Relaxed structures: amorphous Zr93Y7 oxide

A learned potential made each cell by melting and quenching, and DFT then relaxed it at 0 K.

A cell of the glass, with its volume free (O67Y2Zr32), relaxed in r2SCAN+rVV10:
101
Lattice="10.7974 0 0 0 10.7974 0 0 0 10.7974" pbc="T T T"
Zr 4.988 2.88 0.043
O 0.993 3.542 0.042
Zr 6.441 6.808 0.011
O 1.322 9.57 0.022
O 3.256 1.848 0.144
O 5.344 8.578 0.242
O 0.924 6.141 0.289
O 3.52 4.457 0.357
O 6.917 2.526 0.806
O 5.686 0.172 0.926
O 8.219 7.344 0.903
O 0.774 1.319 0.985
Zr 7.68 0.441 1.063
O 6.041 5.126 1.102
Zr 9.972 2.785 1.206
O 3.248 6.992 1.309
O 9.695 9.96 1.452
Zr 2.3 2.961 1.636
O 3.278 9.673 1.793
O 10.155 6.171 2.023
Zr 1.341 10.401 1.968
Zr 1.396 6.586 2.217
O 4.625 3.065 2.285
Zr 4.372 5.553 2.299
Zr 5.333 9.438 2.313
O 8.707 1.594 2.456
O 8.783 4.146 2.472
Zr 9.314 8.017 2.539
O 0.667 8.442 2.495
Zr 6.91 3.625 2.59
O 2.503 4.755 2.747
O 5.58 7.449 2.698
O 7.43 9.915 2.65
O 0.376 3.206 2.903
O 2.545 1.503 3.106
O 0.276 0.308 3.567
O 5.966 5.029 3.726
Zr 9.031 0.19 3.894
O 4.97 10.667 3.937
Zr 9.934 4.933 4.006
O 8.653 6.632 3.975
Zr 4.434 1.815 4.097
O 6.527 2.365 4.127
O 0.839 6.139 4.156
O 3.734 6.473 4.162
O 9.438 9.046 4.311
Zr 1.011 1.833 4.726
Zr 5.775 6.695 4.806
O 6.775 8.479 5.027
Zr 2.425 5.284 5.183
O 9.769 1.603 5.316
O 3.66 3.631 5.27
O 8.747 3.951 5.354
O 0.709 3.868 5.469
O 7.812 0.277 5.554
O 2.946 1.363 5.579
Zr 8.685 7.738 5.772
Zr 5.994 10.127 5.899
Zr 7.424 2.508 6.065
O 0.86 0.254 6.205
O 5.372 1.305 6.168
O 4.178 9.109 6.237
O 7.285 6.348 6.322
O 10.025 6.269 6.338
O 4.809 6.186 6.571
O 5.89 3.631 6.877
O 2.204 6.199 6.923
Zr 2.692 10.45 6.862
Zr 9.8 0.377 7.098
Zr 4.03 2.677 7.089
O 9.559 9.076 7.096
Zr 10.159 4.212 7.167
O 1.929 8.748 7.409
Zr 3.729 7.537 7.664
O 8.162 1.509 7.783
Y 0.379 7.412 7.83
O 6.415 9.664 7.768
O 0.009 2.491 7.884
O 8.236 4.046 7.876
Zr 6.434 5.421 7.912
O 3.136 1.071 8.169
O 2.889 3.675 8.462
O 0.107 5.325 8.774
O 10.793 0.056 8.862
O 3.929 9.377 9.034
O 5.24 6.733 9.051
O 5.906 1.465 9.422
Zr 7.797 2.748 9.443
O 7.784 6.227 9.424
O 2.551 7.057 9.366
Y 1.441 1.71 9.486
O 6.063 3.993 9.471
Zr 5.793 10.225 9.541
O 10.096 7.858 9.721
Zr 2.074 5.065 9.754
Zr 9.907 9.738 10.24
O 7.794 9.949 10.205
O 9.085 1.443 10.59
O 9.083 4.061 10.603
Zr 9.642 6.047 10.642
Zr 3.096 8.566 10.731

A cell of the glass, with its volume free (O65Y2Zr31), relaxed in r2SCAN+rVV10:
98
Lattice="10.6653 0 0 0 10.6653 0 0 0 10.6653" pbc="T T T"
Zr 5.01 8.612 0.087
O 10.342 9.465 0.244
O 7.173 7.752 0.294
O 0.949 6.971 0.834
O 8.143 10.503 0.93
Zr 6.587 1.132 1
Zr 6.49 5.942 1.109
O 3.03 8.721 1.086
O 8.262 2.482 1.24
O 8.625 5.287 1.159
O 10.607 1.165 1.316
O 2.895 5.323 1.448
O 3.093 2.549 1.61
O 5.724 9.851 1.611
O 5.902 4.094 1.731
O 4.964 7.294 1.797
O 0.428 4.147 2.006
Zr 2.094 0.604 2.069
Zr 10.25 6.071 2.122
Zr 9.736 9.928 2.311
Zr 2.933 7.118 2.373
Zr 9.76 2.684 2.678
O 9.689 7.902 2.717
O 0.986 9.76 2.716
Zr 2.365 3.97 2.949
O 7.081 6.858 2.903
O 6.387 1.496 3.038
Zr 5.806 8.583 3.247
O 3.515 0.034 3.359
O 1.287 2.01 3.369
O 8.042 3.518 3.53
O 1.439 6.173 3.515
Zr 5.951 3.521 3.631
O 7.918 9.378 3.596
O 9.409 0.846 3.699
O 4.237 4.893 3.809
O 4.048 7.763 4.035
O 9.594 5.785 4.228
Zr 8.406 7.426 4.339
Zr 7.531 0.524 4.644
O 10.156 3.13 4.751
O 5.806 10.082 4.885
O 2.046 4.048 5.009
Zr 4.055 0.502 5.131
O 4.627 2.445 5.055
O 6.641 4.914 5.085
O 6.409 7.591 5.138
Zr 0.484 1.338 5.234
Zr 4.856 6.174 5.335
Zr 8.499 4.046 5.478
O 0.274 10.069 5.541
Zr 1.037 5.825 5.553
O 7.654 2.182 5.816
O 2.355 1.455 5.925
O 2.865 6.513 5.982
O 8.807 7.722 6.372
O 8.282 10.296 6.367
Zr 3.221 3.294 6.572
O 10.016 5.141 6.669
O 0.795 7.654 6.652
O 3.792 9.863 6.78
O 4.676 4.655 6.871
Y 6.527 8.789 6.932
O 10.298 1.76 7.082
Zr 10.112 9.286 7.128
O 6.123 0.609 7.34
O 4.717 7.309 7.342
Zr 2.768 8.104 7.356
O 1.714 4.399 7.514
Zr 7.984 1.516 7.842
O 8.364 3.705 7.755
O 7.008 6.572 7.834
Zr 8.908 6.24 8.045
Zr 10.628 3.511 8.066
O 3.627 1.934 8.177
Zr 4.618 0.211 8.531
O 0.971 9.766 8.549
Zr 5.316 5.601 8.607
O 9.078 10.573 8.752
O 9.454 7.915 8.917
O 2.056 7.14 9.048
O 3.615 9.159 9.262
O 6.314 9.501 9.254
O 10.031 5.002 9.441
O 9.581 2.302 9.459
O 3.794 4.302 9.598
O 7.05 2.045 9.666
O 1.338 2.835 9.689
O 6.834 4.96 9.866
Zr 0.133 0.764 9.962
Y 1.776 5.289 10.112
Zr 8.288 9.12 10.098
Zr 3.306 2.489 10.213
O 4.863 6.694 10.158
Zr 8.32 3.686 10.306
Zr 1.588 8.708 10.298
O 4.777 1.011 10.487
O 2.062 0.37 10.645

A cell of the glass, with its volume free (O66Y4Zr30), relaxed in r2SCAN+rVV10:
100
Lattice="10.8354 0 0 0 10.8354 0 0 0 10.8354" pbc="T T T"
O 9.38 1.92 0.018
Zr 9.726 4.908 0.146
Zr 2.711 3.361 0.177
O 1.016 8.502 0.236
O 9.321 8.715 0.192
Zr 1.982 6.57 0.324
O 7.336 0.125 0.418
O 1.253 1.747 0.442
O 6.15 2.362 0.47
Zr 4.71 8.344 0.47
O 4.007 10.138 0.604
Zr 5.97 4.381 0.936
O 1.085 4.65 0.932
O 6.69 8.222 1.017
O 4.097 3.851 1.502
O 9.829 6.369 1.483
O 3.729 6.942 1.667
Zr 10.462 8.361 1.793
Zr 6.447 1.058 2.034
Y 10.347 1.628 2.03
O 9.423 3.907 2.081
O 6.922 5.687 2.262
O 1.222 7.009 2.318
O 0.429 10.2 2.309
O 8.264 1.106 2.786
O 6.586 3.152 2.871
Zr 0.401 5.038 2.86
Zr 7.02 7.752 2.942
O 6.623 9.925 3.217
O 8.96 8.588 3.309
O 4.896 1.159 3.442
O 0.7 3.041 3.361
O 2.86 9.224 3.373
Zr 2.928 7.199 3.587
Zr 8.137 4.597 3.681
O 5.194 7.645 3.886
O 1.923 5.386 4.146
O 9.825 5.613 4.161
O 10.259 0.596 4.3
Zr 1.171 10.096 4.342
Zr 8.34 10.54 4.333
Zr 5.24 2.963 4.372
Y 4.673 9.969 4.395
O 4.326 4.704 4.584
O 7.498 6.636 4.688
O 1.836 1.089 4.923
O 9.057 3.115 4.946
O 0.987 8.03 4.856
Zr 0.167 2.421 5.198
O 6.747 4.304 5.274
Y 9.619 7.398 5.377
Zr 5.606 6.152 5.54
O 3.499 6.843 5.587
O 8.969 9.348 5.825
O 2.949 9.804 5.925
O 8.182 0.867 6.007
Zr 2.643 4.808 6.001
O 6.047 9.569 6.013
O 5.829 2.124 6.091
O 0.641 4.226 6.305
O 0.552 10.044 6.496
O 2.96 2.725 6.551
Zr 7.814 2.794 6.595
Zr 1.982 8.16 6.86
Zr 2.171 0.646 6.973
O 0.172 1.597 7.117
O 4.395 4.723 7.273
O 10.65 7.285 7.334
Zr 9.472 10.648 7.331
O 8.786 4.649 7.356
O 6.193 6.457 7.474
O 2.095 6.057 7.571
O 4.181 0.569 7.726
O 3.976 8.148 7.687
Zr 4.603 2.65 7.82
Zr 5.334 9.746 7.779
Zr 10.779 5.294 7.935
O 8.87 1.86 8.261
O 6.608 3.228 8.368
O 8.744 8.953 8.434
O 1.556 9.008 8.633
Zr 4.175 6.322 8.651
O 6.915 0.067 8.752
Zr 7.341 5.286 8.763
O 1.88 1.066 8.94
Zr 10.823 1.796 9.315
Zr 10.55 8.301 9.302
O 10.401 10.605 9.284
O 10.798 3.868 9.384
O 8.898 6.252 9.501
O 5.805 8.548 9.486
O 3.976 2.672 9.676
O 0.452 6.364 9.769
Zr 7.572 1.792 9.912
O 2.935 5.121 9.992
O 5.632 5.616 10.082
O 3.34 7.62 10.053
Zr 7.583 9.318 10.121
O 7.814 4.142 10.537
Y 2.015 10.436 10.593

A cell of the glass, with its volume free (O67Y2Zr32), relaxed in r2SCAN+rVV10:
101
Lattice="10.8075 0 0 0 10.8075 0 0 0 10.8075" pbc="T T T"
O 10.358 4.892 0.321
O 6.979 0.112 0.4
O 7.978 2.733 0.375
O 5.065 6.039 0.456
O 6.085 8.312 0.777
Zr 10.786 9.459 0.781
Zr 1.238 6.091 0.933
O 1.481 1.699 0.975
O 3.973 9.781 1.122
O 9.663 0.504 1.154
Zr 4.1 7.672 1.398
Zr 3.15 0.854 1.577
Zr 8.58 4.23 1.665
Zr 4.7 4.471 1.757
O 0.63 7.872 1.811
O 10.367 3.092 1.871
O 8.496 6.274 2.115
O 8.866 8.91 2.17
O 3.032 5.735 2.258
Zr 7.931 10.794 2.338
O 1.372 10.466 2.419
O 3.773 2.719 2.465
O 6.539 4.072 2.523
Zr 0.137 1.34 2.645
Zr 7.032 7.599 2.568
O 0.312 5.674 2.725
O 5.31 6.614 3.028
O 3.349 8.187 3.181
O 6.463 9.572 3.169
Zr 10.003 7.332 3.279
O 6.787 1.345 3.38
O 3.511 0.497 3.697
O 9.387 0.599 3.716
O 8.727 3.775 3.761
O 1.292 2.32 3.989
Y 0.085 4.199 4.212
O 0.103 8.839 4.224
Zr 2.174 9.498 4.194
Zr 6.889 3.252 4.392
Zr 3.497 6.395 4.356
O 7.905 7.432 4.374
Zr 5.415 10.795 4.423
Zr 3.256 2.64 4.631
O 4.675 4.258 4.725
O 2.209 4.7 5.146
O 2.066 7.551 5.15
O 10.158 6.39 5.175
O 4.112 9.49 5.443
O 5.4 1.889 5.455
Y 9.436 0.095 5.82
O 7.002 4.883 5.905
O 1.185 10.152 5.875
O 8.13 2.085 6.12
O 6.467 10.297 6.073
O 4.547 6.691 6.187
Zr 8.154 6.653 6.156
Zr 0.352 8.032 6.242
O 9.183 8.801 6.243
O 2.799 1.706 6.347
O 10.639 3.933 6.317
Zr 5.106 4.892 6.826
O 10.708 1.258 7.112
Zr 6.497 1.261 7.236
Zr 1.457 4.909 7.189
Zr 5.075 8.997 7.168
O 6.915 7.818 7.417
Zr 1.761 0.496 7.52
O 1.571 6.831 7.614
Zr 9.565 2.92 7.654
O 9.635 6.84 7.66
O 3.275 4.359 7.82
O 2.984 9.586 7.958
O 8.239 10.704 8.031
O 5.368 2.877 8.13
O 0.258 9.131 8.059
O 8.425 4.504 8.354
Zr 8.969 8.828 8.353
O 5.441 10.721 8.39
O 5.849 5.398 8.631
O 7.68 2.103 8.713
O 0.256 4.34 8.753
O 1.975 1.999 9.06
Zr 1.887 8.299 9.165
O 4.922 8.366 9.27
Zr 3.645 3.023 9.436
O 10.105 2.036 9.521
Zr 9.477 5.861 9.529
Zr 6.858 3.706 9.656
O 8.212 7.521 9.761
Zr 6.284 6.937 9.868
Zr 8.603 0.82 10.065
O 0.219 7.223 10.149
O 9.457 9.767 10.087
O 1.471 9.838 10.399
Zr 5.255 10.195 10.397
O 4.138 1.135 10.585
Zr 0.624 3.102 10.588
O 2.348 4.233 10.698
O 7.681 5.28 10.694
O 5.133 3.522 10.803
O 2.698 7.286 10.802

A cell of the glass, with its volume free (O67Y2Zr32), relaxed in r2SCAN+rVV10:
101
Lattice="10.7575 0 0 0 10.7575 0 0 0 10.7575" pbc="T T T"
O 6.728 2.177 0.034
Zr 4.514 2.824 0.306
Zr 10.264 7.005 0.325
Zr 10.539 1.712 0.358
O 3.139 4.509 0.416
O 8.592 5.763 0.421
O 9.033 3.083 0.673
O 0.84 3.549 0.671
O 6.518 10.171 0.712
O 1.393 7.713 1.131
O 0.706 10.645 1.062
Y 6.912 8.036 1.208
O 4.749 6.634 1.31
O 9.026 0.612 1.422
O 9.094 8.438 1.433
O 3.012 9.754 1.411
O 3.041 1.777 1.51
O 6.92 4.155 1.709
Zr 4.83 10.734 1.653
O 10.546 5.84 2.027
Zr 7.761 2.034 2.056
Zr 3.163 7.671 2.227
Zr 2.11 3.781 2.286
O 4.369 3.677 2.356
O 0.616 2.051 2.522
Zr 8.712 5.136 2.516
O 5.827 1.551 2.583
O 5.073 8.943 2.631
Zr 1.942 0.462 2.68
Zr 5.497 5.353 2.803
Zr 9.557 9.883 2.831
O 2.387 5.824 2.892
O 7.234 6.512 2.866
O 8.78 3.285 3.337
O 3.813 0.348 3.698
O 2.372 8.645 3.849
O 8.622 0.832 3.894
Zr 0.597 6.397 3.872
O 4.698 6.87 3.984
O 10.487 8.286 3.961
O 8.049 9.212 4.045
O 0.404 0.098 4.067
O 2.748 2.853 4.149
O 0.62 4.132 4.058
Zr 4.714 2.434 4.153
Zr 10.263 2.195 4.358
O 9.35 5.918 4.393
O 5.586 4.344 4.545
Zr 4.31 9.208 4.65
Zr 8.635 7.665 5.191
O 6.26 1.785 5.432
O 5.891 9.922 5.46
Zr 7.574 0.055 5.619
Zr 1.786 3.951 5.812
O 1.186 6.053 5.75
Y 1.036 9.374 5.754
Zr 5.113 6.13 5.879
O 8.897 2.473 6.02
O 0.626 2.249 6.08
O 3.919 7.819 6.077
O 7.044 6.83 6.176
O 3.571 4.899 6.261
O 10.218 7.973 6.502
O 3.126 10.196 6.451
O 3.409 2.423 6.695
O 8.042 9.084 6.796
Zr 7.137 2.825 6.995
O 10.366 10.704 6.96
O 6.09 4.54 7.166
O 7.781 0.828 7.634
O 0.821 4.422 7.639
Zr 10.026 1.859 7.748
Zr 0.367 6.509 7.684
O 1.694 8.011 7.714
Zr 4.323 3.852 7.902
Zr 3.619 8.602 7.922
Zr 3.7 0.88 8.045
O 5.072 6.993 8.043
O 5.57 2.029 8.222
Zr 7.135 7.582 8.221
O 5.119 10.087 8.348
Zr 9.453 9.552 8.409
O 9.028 6.99 8.518
O 8.44 3.344 8.609
O 3.17 5.297 8.775
O 2.416 10.386 8.983
O 0.567 2.339 9.247
O 3.253 2.663 9.325
O 7.613 9.302 9.305
Zr 6.534 0.366 9.532
O 9.609 0.575 9.46
Zr 1.607 4.128 9.655
O 0.577 5.946 9.712
O 10.704 8.68 9.8
O 5.514 4.329 9.88
Zr 4.483 6.237 10.046
O 3.403 8.011 9.994
O 6.474 6.925 10.096
Zr 7.628 4.113 10.317
O 4.629 0.793 10.457
Zr 1.752 9.317 10.534
